Relaxed structures: VW4Si3

In VW4Si3, every Si atom was replaced by C or Ge. Each began in the structure of VW4Si3, and the atoms and the lattice relaxed within its symmetry.

VW4Si3 (I4/mcm), relaxed in PBEsol (VASP):
{"group": "I4/mcm", "cell": {"a": 9.593, "c": 4.806}, "sites": [["Si", "4a", 0, 0, 0.25], ["Si", "8h", 0.1629, 0.3371, 0.5], ["V", "4b", 0, 0.5, 0.25], ["W", "16k", 0.0774, 0.2257, 0]]}

VW4C3 (I4/mcm), unstable to distortion according to a learned potential, relaxed in PBEsol (VASP):
{"group": "I4/mcm", "cell": {"a": 8.448, "c": 5.028}, "sites": [["C", "4a", 0, 0, 0.25], ["C", "8h", 0.1648, 0.3352, 0.5], ["V", "4b", 0, 0.5, 0.25], ["W", "16k", 0.0673, 0.2154, 0]]}

VW4Ge3 (I4/mcm), relaxed in PBEsol (VASP):
{"group": "I4/mcm", "cell": {"a": 9.793, "c": 4.869}, "sites": [["Ge", "4a", 0, 0, 0.25], ["Ge", "8h", 0.1631, 0.3369, 0.5], ["V", "4b", 0, 0.5, 0.25], ["W", "16k", 0.0782, 0.2311, 0]]}

VW4Ge3 (I4/mcm), held on the lattice of VW4Si3, relaxed in r2SCAN (VASP):
{"group": "I4/mcm", "cell": {"a": 9.612, "c": 4.826}, "sites": [["Ge", "4a", 0, 0, 0.25], ["Ge", "8h", 0.1627, 0.3373, 0.5], ["V", "4b", 0, 0.5, 0.25], ["W", "16k", 0.0783, 0.2296, 0]]}

VW4Ge3 (I4/mcm), held on the lattice of VW4Si3, relaxed in PBEsol (VASP):
{"group": "I4/mcm", "cell": {"a": 9.592, "c": 4.806}, "sites": [["Ge", "4a", 0, 0, 0.25], ["Ge", "8h", 0.1629, 0.3371, 0.5], ["V", "4b", 0, 0.5, 0.25], ["W", "16k", 0.0781, 0.2297, 0]]}
